Relaxed surfaces of Cs2Mg25H52 (I-42m)

Miller indices refer to the conventional cell with roughly a = 4.5 Å, c = 85.9 Å. A slab's termination, or an adsorbate's site, needn't be the most stable one. Unless it was free, the lattice is the bulk crystal's, which may come from another functional.

A (001) slab (2 Cs, 52 H and 25 Mg atoms), relaxed in r2SCAN+rVV10 with the first 64 atoms held:
79
Lattice="4.4647 0 0 0 4.4647 0 0 0 57.2735" pbc="T T F"
H 0 0 12.329
H 1.296 1.296 14.648
H 3.169 3.169 14.648
Mg 0 0 14.714
H 3.585 0.88 16.15
Mg 2.232 2.232 16.082
H 0.88 3.585 16.15
H 1.362 1.362 17.614
H 3.103 3.103 17.614
Mg 0 0 17.653
H 3.592 0.873 19.135
Mg 2.232 2.232 19.113
H 0.873 3.592 19.135
Mg 0 0 20.633
H 1.361 1.361 20.621
H 3.104 3.104 20.621
H 3.592 0.873 22.127
Mg 2.232 2.232 22.12
H 0.873 3.592 22.127
Mg 0 0 23.626
H 1.36 1.36 23.622
H 3.104 3.104 23.622
H 3.592 0.872 25.123
Mg 2.232 2.232 25.121
H 0.872 3.592 25.123
Mg 0 0 26.621
H 1.36 1.36 26.62
H 3.105 3.105 26.62
H 3.592 0.872 28.12
Mg 2.232 2.232 28.119
H 0.872 3.592 28.12
Mg 0 0 29.618
H 1.36 1.36 29.618
H 3.105 3.105 29.618
H 3.592 0.872 31.117
Mg 2.232 2.232 31.116
H 0.872 3.592 31.117
Mg 0 0 32.615
H 1.36 1.36 32.615
H 3.105 3.105 32.615
H 3.592 0.872 34.114
Mg 2.232 2.232 34.114
H 0.872 3.592 34.114
Mg 0 0 35.613
H 1.36 1.36 35.612
H 3.105 3.105 35.612
H 3.593 0.872 37.112
Mg 2.232 2.232 37.111
H 0.872 3.593 37.112
Mg 0 0 38.611
H 1.36 1.36 38.609
H 3.105 3.105 38.609
H 3.593 0.872 40.11
Mg 2.232 2.232 40.106
H 0.872 3.593 40.11
Mg 0 0 41.612
H 1.36 1.36 41.605
H 3.105 3.105 41.605
H 3.593 0.872 43.111
Mg 2.232 2.232 43.098
H 0.872 3.593 43.111
Mg 0 0 44.618
H 1.359 1.359 44.597
H 3.105 3.105 44.597
Cs 2.232 2.232 8.177
H 0 0 8.355
H 2.232 0 10.24
H 0 2.232 10.24
Mg 0 0 10.269
Cs 2.232 2.232 12.234
Mg 2.232 2.232 46.042
H 3.597 0.868 46.136
H 0.868 3.597 46.136
H 1.34 1.34 47.53
H 3.125 3.125 47.53
Mg 0 0 47.738
Mg 2.232 2.232 48.891
H 3.503 0.962 49.204
H 0.962 3.503 49.204

A (110) slab (8 Cs, 208 H and 100 Mg atoms), relaxed in r2SCAN+rVV10 with the first 132 atoms held:
316
Lattice="6.3141 0 0 -3.157 43.2124 0 0 0 29.0081" pbc="T T F"
Mg 3.157 0 12.926
Cs 0 1.971 12.926
H 3.157 2.07 12.926
Mg 3.157 4.454 12.926
Mg 0 5.822 12.926
H 1.913 5.89 12.926
H 4.401 5.89 12.926
Mg 3.157 7.393 12.926
Mg 0 8.854 12.926
H 1.922 8.876 12.926
H 4.392 8.876 12.926
Mg 3.157 10.374 12.926
Mg 0 11.861 12.926
H 1.923 11.867 12.926
H 4.391 11.867 12.926
Mg 3.157 13.366 12.926
Mg 0 14.861 12.926
H 1.923 14.863 12.926
H 4.391 14.863 12.926
Mg 3.157 16.362 12.926
Mg 0 17.859 12.926
H 1.923 17.86 12.926
H 4.391 17.86 12.926
Mg 3.157 19.358 12.926
Mg 0 20.857 12.926
H 1.923 20.857 12.926
H 4.391 20.857 12.926
Mg 3.157 22.356 12.926
Mg 0 23.854 12.926
H 1.923 23.854 12.926
H 4.391 23.854 12.926
Mg 3.157 25.353 12.926
H -1.924 26.852 12.926
Mg 0 26.851 12.926
H 1.924 26.852 12.926
Mg 3.157 28.352 12.926
Mg 0 29.847 12.926
H -1.924 29.85 12.926
H 1.924 29.85 12.926
Mg 3.157 31.352 12.926
Mg 0 32.839 12.926
H -1.924 32.851 12.926
H 1.924 32.851 12.926
Mg 3.157 34.359 12.926
Mg 0 35.819 12.926
H -1.926 35.858 12.926
H 1.926 35.858 12.926
Mg 3.157 37.391 12.926
H -1.833 38.824 12.926
Mg 0 38.759 12.926
H 1.833 38.824 12.926
H 0 41.143 12.926
Cs 3.157 41.242 12.926
H 0 4.389 14.25
H 0 7.354 14.157
H 0 10.361 14.158
H 0 13.362 14.159
H 0 16.36 14.159
H 0 19.358 14.159
H 0 22.355 14.159
H 0 25.353 14.159
H 0 28.349 14.159
H 0 31.345 14.16
H 0 34.337 14.16
H 0 37.322 14.169
H 1.579 0 14.504
H 4.736 0 14.504
H 3.157 4.389 14.758
H 3.157 10.361 14.85
H 3.157 13.362 14.849
H 3.157 16.36 14.849
H 3.157 19.358 14.849
H 3.157 22.355 14.849
H 3.157 25.353 14.849
H 3.157 28.349 14.849
H 3.157 31.345 14.849
H 3.157 34.337 14.848
H 3.157 37.322 14.839
H 3.157 7.354 14.851
Mg 0 0 16.083
Cs 3.157 1.971 16.083
H 0 2.07 16.083
Mg 0 4.454 16.083
Mg 3.157 5.822 16.083
H 1.244 5.89 16.083
H 5.07 5.89 16.083
Mg 0 7.393 16.083
H 1.235 8.876 16.083
Mg 3.157 8.854 16.083
H 5.079 8.876 16.083
Mg 0 10.374 16.083
H 1.234 11.867 16.083
Mg 3.157 11.861 16.083
H 5.08 11.867 16.083
Mg 0 13.366 16.083
H 1.234 14.863 16.083
Mg 3.157 14.861 16.083
H 5.08 14.863 16.083
Mg 0 16.362 16.083
H -1.234 17.86 16.083
H 1.234 17.86 16.083
Mg 3.157 17.859 16.083
Mg 0 19.358 16.083
H -1.234 20.857 16.083
H 1.234 20.857 16.083
Mg 3.157 20.857 16.083
Mg 0 22.356 16.083
H -1.234 23.854 16.083
H 1.234 23.854 16.083
Mg 3.157 23.854 16.083
Mg 0 25.353 16.083
H -1.233 26.852 16.083
H 1.233 26.852 16.083
Mg 3.157 26.851 16.083
Mg 0 28.352 16.083
Mg 3.157 29.847 16.083
H -1.233 29.85 16.083
H 1.233 29.85 16.083
Mg 0 31.352 16.083
Mg 3.157 32.839 16.083
H -1.233 32.851 16.083
H 1.233 32.851 16.083
Mg 0 34.359 16.083
Mg 3.157 35.819 16.083
H -1.232 35.858 16.083
H 1.232 35.858 16.083
Mg 0 37.391 16.083
H -1.324 38.824 16.083
H 1.324 38.824 16.083
Mg 3.157 38.759 16.083
H 3.157 41.143 16.083
Cs 0 41.242 16.083
H 3.17 34.308 8.429
H 3.184 37.355 8.432
H -2.32 43.156 8.426
H 3.199 7.306 8.492
H 3.262 10.359 8.451
H 3.191 13.359 8.463
H 3.177 16.356 8.467
H 3.167 19.354 8.467
H 3.163 22.35 8.467
H 3.162 25.346 8.467
H 3.162 28.341 8.466
H 3.165 31.331 8.461
H 4.267 4.44 8.747
Cs 0.005 41.204 9.103
Cs 2.946 2.065 9.317
H 1.179 5.639 9.434
Mg 3.17 35.796 9.532
H 1.257 8.902 9.554
Mg 3.242 8.861 9.562
H 1.21 11.859 9.6
Mg 3.188 11.856 9.57
H 1.2 14.862 9.622
Mg 3.175 14.854 9.574
H 5.148 14.86 9.641
H -1.174 17.858 9.637
H 1.192 17.858 9.628
Mg 3.167 17.852 9.575
Mg 3.163 20.849 9.575
H -1.178 20.854 9.635
H 1.189 20.855 9.631
Mg 3.161 23.846 9.575
H -1.179 23.851 9.634
H 1.187 23.851 9.632
H -1.179 26.848 9.634
H 1.187 26.848 9.632
Mg 3.161 26.842 9.575
H -1.178 29.845 9.633
H 1.188 29.845 9.631
Mg 3.162 29.835 9.575
H -1.175 32.843 9.628
H 1.19 32.843 9.624
Mg 3.165 32.824 9.57
H -1.173 35.842 9.62
H 1.198 35.842 9.614
Mg 3.278 5.877 9.686
H 5.2 8.852 9.707
H 5.157 11.871 9.656
Mg 3.173 38.711 9.709
H -1.251 38.77 9.701
H 1.285 38.757 9.675
H -0.116 2.51 9.823
Mg 5.852 4.411 9.864
Mg 0.217 7.364 9.925
Mg 0.024 10.361 9.859
Mg 0.026 13.357 9.855
Mg 0.012 16.354 9.854
Mg 0.007 19.352 9.854
Mg 0.005 22.349 9.854
Mg 0.004 25.346 9.854
Mg 0.004 28.343 9.854
Mg 0.006 31.343 9.853
Mg 0.01 34.349 9.853
Mg 0.015 37.38 9.875
H 3.172 40.834 9.938
H 5.143 6.193 10.049
Mg -3.018 42.918 10.04
H 2.99 7.381 10.978
H 3.17 10.37 10.966
H 3.159 13.368 10.974
H 3.161 16.365 10.976
H 3.159 19.361 10.977
H 3.159 22.358 10.977
H 3.159 25.354 10.977
H 3.159 28.349 10.976
H 3.16 31.344 10.974
H 3.162 34.338 10.958
H 3.165 37.289 10.984
H 3.243 4.355 11.075
H 1.668 43.137 11.083
H -1.507 43.128 11.341
H -0.027 4.467 11.663
H 0.031 10.374 11.704
H 0.014 13.367 11.7
H 0.007 16.364 11.7
H 0.004 19.361 11.7
H 0.002 22.358 11.7
H 0.002 25.355 11.7
H 0.002 28.351 11.7
H 0.003 31.345 11.699
H 0.004 34.331 11.698
H 0.006 37.289 11.713
H 0.152 7.398 11.754
H 3.13 4.467 17.345
H 3.309 7.398 17.254
H 3.188 10.374 17.305
H 3.171 13.367 17.308
H 3.164 16.364 17.308
H 3.161 19.361 17.308
H 3.159 22.358 17.308
H 3.159 25.355 17.308
H 3.159 28.351 17.308
H 3.16 31.345 17.309
H 3.161 34.331 17.31
H 3.163 37.289 17.295
H 1.65 43.128 17.667
H 0.086 4.355 17.933
H -1.489 43.137 17.925
H -0.167 7.381 18.03
H 0.013 10.37 18.042
H 0.002 13.368 18.034
H 0.004 16.365 18.032
H 0.002 19.361 18.032
H 0.002 22.358 18.032
H 0.001 25.354 18.032
H 0.002 28.349 18.032
H 0.003 31.344 18.034
H 0.008 37.289 18.024
H 0.005 34.338 18.05
H 1.986 6.193 18.959
Mg 0.139 42.918 18.969
Mg 2.695 4.411 19.144
Mg 3.374 7.364 19.083
Mg 3.181 10.361 19.149
Mg 3.172 37.38 19.133
H 0.015 40.834 19.07
H 3.041 2.51 19.185
Mg 3.183 13.357 19.153
Mg 3.169 16.354 19.154
Mg 3.164 19.352 19.154
Mg 3.162 22.349 19.154
Mg 3.161 25.346 19.154
Mg 3.161 28.343 19.154
Mg 3.163 31.343 19.155
Mg 3.168 34.349 19.155
Mg 0.121 5.877 19.322
H 2.043 8.852 19.301
Mg 0.016 38.711 19.299
H -1.872 38.757 19.333
H 1.906 38.77 19.307
Mg 0.085 8.861 19.446
Mg 0.031 11.856 19.439
H 2 11.871 19.352
H 4.367 11.859 19.408
Mg 0.018 14.854 19.434
H 1.991 14.86 19.367
H 4.357 14.862 19.387
Mg 0.01 17.852 19.434
H 1.983 17.858 19.371
H 4.349 17.858 19.38
Mg 0.006 20.849 19.433
H 1.979 20.854 19.373
H 4.346 20.855 19.377
Mg 0.004 23.846 19.433
H 1.978 23.851 19.374
H 4.344 23.851 19.376
Mg 0.004 26.842 19.433
H 1.978 26.848 19.374
H 4.344 26.848 19.376
H -1.969 29.845 19.378
Mg 0.005 29.835 19.433
H 1.979 29.845 19.375
H -1.967 32.843 19.384
Mg 0.008 32.824 19.438
H 1.982 32.843 19.38
H -1.959 35.842 19.394
H 1.984 35.842 19.388
H 4.414 8.902 19.454
Mg 0.013 35.796 19.476
H 4.336 5.639 19.574
Cs 6.103 2.065 19.691
Cs 3.162 41.204 19.905
H 1.11 4.44 20.261
H 0.042 7.306 20.517
H 0.034 13.359 20.545
H 0.02 16.356 20.542
H 0.01 19.354 20.541
H 0.006 22.35 20.541
H 0.005 25.346 20.541
H 0.005 28.341 20.542
H 0.008 31.331 20.547
H 0.105 10.359 20.557
H 0.013 34.308 20.579
H 0.027 37.355 20.577
H 0.837 43.156 20.582

A (112) slab (8 Cs, 208 H and 100 Mg atoms), relaxed in r2SCAN+rVV10 with the first 179 atoms held:
316
Lattice="6.3141 0 0 0 43.3276 0 0 0 32.0571" pbc="T T F"
Mg 0 37.291 12.423
H 1.324 38.721 12.527
Mg 3.157 38.656 12.522
H 4.99 38.721 12.527
H 0 13.186 12.59
H 3.157 22.206 12.557
H 3.157 41.033 12.696
Cs 0 41.132 12.703
H 0 16.177 12.809
H 3.157 25.195 12.776
Mg 3.157 43.098 12.847
Cs 0 1.735 12.99
H 3.157 1.834 12.998
H 0 19.166 13.027
H 3.157 28.184 12.994
Mg 3.157 4.212 13.171
H 0 22.156 13.245
H 3.157 31.172 13.213
Mg 0 5.576 13.271
H 1.913 5.644 13.276
H 4.401 5.644 13.276
Mg 3.157 7.143 13.386
H 3.157 34.156 13.432
Mg 0 8.6 13.492
H 1.922 8.622 13.494
H 4.392 8.622 13.494
H 0 25.145 13.464
Mg 3.157 10.116 13.603
Mg 0 11.599 13.711
H 1.923 11.606 13.712
H 4.391 11.606 13.712
H 0 28.134 13.682
H 3.157 37.133 13.658
Mg 3.157 13.1 13.821
Mg 0 14.591 13.93
H 1.923 14.593 13.93
H 4.391 14.593 13.93
H 0 31.122 13.9
Mg 3.157 16.088 14.039
Mg 0 17.582 14.148
H 1.923 17.582 14.148
H 4.391 17.582 14.148
H 0 34.106 14.117
Mg 3.157 19.077 14.257
H 0 37.084 14.326
Mg 0 20.571 14.367
H 1.923 20.572 14.367
H 4.391 20.572 14.367
H 1.579 42.983 14.421
H 4.736 42.983 14.421
H 0 4.05 14.487
Mg 3.157 22.066 14.476
H 0 7.015 14.611
Mg 0 23.56 14.585
H 1.923 23.561 14.585
H 4.391 23.561 14.585
Mg 3.157 25.056 14.694
H 0 10.014 14.831
Mg 0 26.549 14.803
H 1.924 26.551 14.803
H 4.391 26.551 14.803
Mg 3.157 28.046 14.913
H 3.157 4.013 14.995
Mg 0 29.537 15.022
H 1.924 29.541 15.022
H 4.39 29.541 15.022
H 0 13.007 15.051
Mg 3.157 31.038 15.131
Mg 0 32.521 15.24
H 1.924 32.534 15.24
H 4.39 32.534 15.24
H 3.157 6.964 15.303
H 0 15.997 15.269
Mg 3.157 34.037 15.35
H 3.157 9.964 15.521
H 0 18.987 15.488
Mg 0 35.494 15.457
H 1.926 35.533 15.46
H 4.389 35.533 15.46
Mg 3.157 37.061 15.571
H 3.157 12.956 15.739
H 0 21.976 15.706
Mg 0 38.425 15.671
H 1.833 38.491 15.676
H 4.481 38.491 15.676
H 0 40.803 15.845
H 0 24.965 15.924
Cs 3.157 40.902 15.852
H 3.157 15.947 15.957
Mg 0 42.868 15.995
Cs 3.157 1.505 16.139
H 0 1.604 16.146
H 0 27.954 16.143
H 3.157 18.936 16.176
Mg 0 3.982 16.32
Mg 3.157 5.346 16.42
H 1.244 5.414 16.425
H 5.07 5.414 16.425
H 3.157 21.926 16.394
H 0 30.942 16.361
Mg 0 6.913 16.534
H 1.235 8.392 16.642
Mg 3.157 8.37 16.641
H 5.079 8.392 16.642
H 3.157 24.915 16.612
H 0 33.926 16.58
Mg 0 9.886 16.751
H 3.157 27.904 16.831
H 0 36.903 16.807
H 1.234 11.376 16.86
Mg 3.157 11.369 16.86
H 5.08 11.376 16.86
Mg 0 12.87 16.969
H 3.157 30.892 17.049
H 1.234 14.363 17.078
Mg 3.157 14.361 17.078
H 5.08 14.363 17.078
Mg 0 15.858 17.188
H 1.234 17.352 17.297
Mg 3.157 17.352 17.297
H 5.08 17.352 17.297
H 3.157 33.875 17.266
Mg 0 18.847 17.406
H 1.234 20.342 17.515
Mg 3.157 20.341 17.515
H 5.08 20.342 17.515
H 3.157 36.854 17.474
H 3.157 3.82 17.636
Mg 0 21.836 17.624
H 1.579 42.753 17.57
H 4.736 42.753 17.57
H 1.234 23.331 17.734
Mg 3.157 23.33 17.734
H 5.081 23.331 17.734
H 3.157 6.785 17.76
Mg 0 24.826 17.843
H 3.157 9.784 17.98
H 1.233 26.321 17.952
Mg 3.157 26.319 17.952
H 5.081 26.321 17.952
H 0 3.783 18.143
Mg 0 27.816 18.061
H 3.157 12.777 18.199
H 1.233 29.311 18.17
Mg 3.157 29.307 18.17
H 5.081 29.311 18.17
Mg 0 30.808 18.28
H 3.157 15.767 18.418
H 1.233 32.304 18.389
Mg 3.157 32.291 18.388
H 5.081 32.304 18.389
H 0 6.734 18.452
Mg 0 33.807 18.499
H 3.157 18.757 18.636
H 1.232 35.303 18.608
Mg 3.157 35.264 18.605
H 5.083 35.303 18.608
H 0 9.734 18.67
Mg 0 36.831 18.72
Mg 3.157 38.195 18.82
H 1.324 38.261 18.824
H 4.99 38.261 18.824
H 0 12.726 18.888
H 3.157 21.746 18.855
H 3.157 40.573 18.993
Cs 0 40.672 19.001
H 0 15.717 19.106
H 3.157 24.735 19.073
Mg 3.157 42.637 19.144
Cs 0 1.275 19.288
H 3.157 1.374 19.295
H 0 18.706 19.324
H 3.157 27.724 19.292
Mg 3.157 3.752 19.469
H 0 21.696 19.543
H 3.157 30.712 19.51
Mg 0 5.116 19.568
H 1.913 5.184 19.573
H 4.401 5.184 19.573
H 3.174 7.404 9.022
H 3.161 10.492 9.124
H 0.138 2.985 9.201
H 3.16 13.46 9.37
H 3.158 16.438 9.591
H 3.157 19.424 9.814
H 5.11 5.933 9.931
H 1.233 5.96 9.948
H 3.157 22.408 10.048
Mg 0.039 4.452 10.09
Mg 3.163 8.935 10.116
Mg 3.171 5.994 10.247
H 1.193 8.898 10.185
H 5.133 8.9 10.184
Mg 0.004 7.399 10.321
H 3.157 25.391 10.268
H 1.188 11.873 10.42
Mg 3.161 11.894 10.364
H 5.134 11.872 10.42
Mg 0.006 10.375 10.54
H 3.157 28.378 10.486
H 1.185 14.854 10.642
Mg 3.159 14.871 10.588
H 5.132 14.854 10.642
H 3.158 31.363 10.703
Mg 0.002 13.355 10.753
Mg 3.158 17.852 10.805
H 1.184 17.838 10.86
H 5.131 17.838 10.86
H 3.158 34.338 10.902
Mg 0.001 16.337 10.971
Mg 3.157 20.835 11.035
H 1.184 20.824 11.082
H 5.131 20.824 11.082
H 3.161 37.38 11.142
Mg 0.001 19.322 11.19
H 3.156 4.393 11.252
H 1.184 23.81 11.303
Mg 3.157 23.822 11.263
H 5.131 23.81 11.303
Mg 0 22.308 11.41
H 3.167 7.392 11.501
H 1.184 26.798 11.521
Mg 3.157 26.809 11.481
H 5.131 26.798 11.521
H 4.384 43.219 11.547
H 3.159 10.275 11.642
Mg 0 25.296 11.629
H 1.184 29.787 11.739
Mg 3.157 29.794 11.7
H 5.131 29.787 11.739
Mg 0 28.285 11.848
H 6.311 4.367 11.894
H 3.159 13.252 11.876
Mg 3.158 32.776 11.92
H 1.184 32.779 11.955
H 5.132 32.779 11.955
H 3.158 16.235 12.095
Mg 0 31.275 12.067
H 1.184 35.774 12.129
Mg 3.158 35.753 12.105
H 5.132 35.774 12.13
H 6.312 7.23 12.157
H 3.157 19.22 12.315
Mg 0.001 34.271 12.286
H 0.002 10.198 12.377
Mg 3.145 6.669 19.569
H 3.199 33.672 19.715
Mg 3.155 9.653 19.816
H 0.007 24.67 19.785
H 1.964 8.125 19.947
H 4.339 8.118 19.948
H 3.225 36.629 19.928
Mg 6.309 8.097 19.986
Mg 3.156 12.646 20.036
H 0.016 27.65 20.004
H 4.339 11.12 20.149
H 1.972 11.12 20.151
Mg 6.312 11.117 20.183
H 0.033 30.627 20.221
Mg 3.157 15.639 20.254
Mg 0 14.12 20.402
H 1.974 14.117 20.363
H 4.34 14.117 20.363
H 4.527 42.585 20.353
Mg 3.159 18.63 20.473
H 0.07 33.6 20.451
Mg 0.001 17.116 20.621
H 1.975 17.11 20.58
H 4.341 17.11 20.58
Mg 3.163 21.619 20.692
H 0.161 36.543 20.659
Mg 0.003 20.106 20.838
H 1.977 20.1 20.796
H 4.343 20.099 20.799
H 1.687 42.445 20.754
H 6.311 6.397 20.924
Mg 3.169 24.604 20.912
H 1.982 23.086 21.02
H 4.349 23.085 21.021
Mg 0.008 23.092 21.068
Mg 3.185 27.587 21.13
H 3.041 3.431 21.211
H 6.308 9.518 21.182
H 1.992 26.07 21.242
H 4.36 26.068 21.239
Mg 0.019 26.071 21.296
Mg 3.214 30.57 21.347
H 6.312 12.531 21.392
Mg 0.041 29.047 21.512
H 4.381 29.048 21.455
H 2.014 29.05 21.46
H 0 15.531 21.613
Mg 3.284 33.553 21.557
Mg 0.085 32.013 21.73
H 2.057 32.033 21.675
H 4.426 32.02 21.676
H 0.003 18.524 21.832
Mg 3.405 36.561 21.774
H 2.139 35.003 21.897
H 4.515 34.988 21.897
Mg 0.171 34.952 21.982
H 0.006 21.508 22.055
Mg 0.309 37.831 22.101
H 4.74 37.841 22.086
H 2.171 37.913 22.053
H 0.389 39.95 22.079
Cs 3.733 40.38 22.164
H 0.013 24.491 22.29
Mg 0.753 41.856 22.445
H 0.027 27.471 22.512
Cs 3.409 1.045 22.632
H 0.061 30.441 22.732
H 5.662 42.866 22.788
H 0.119 33.387 22.976
H 0.265 36.364 23.23
H 2.041 42.04 23.667
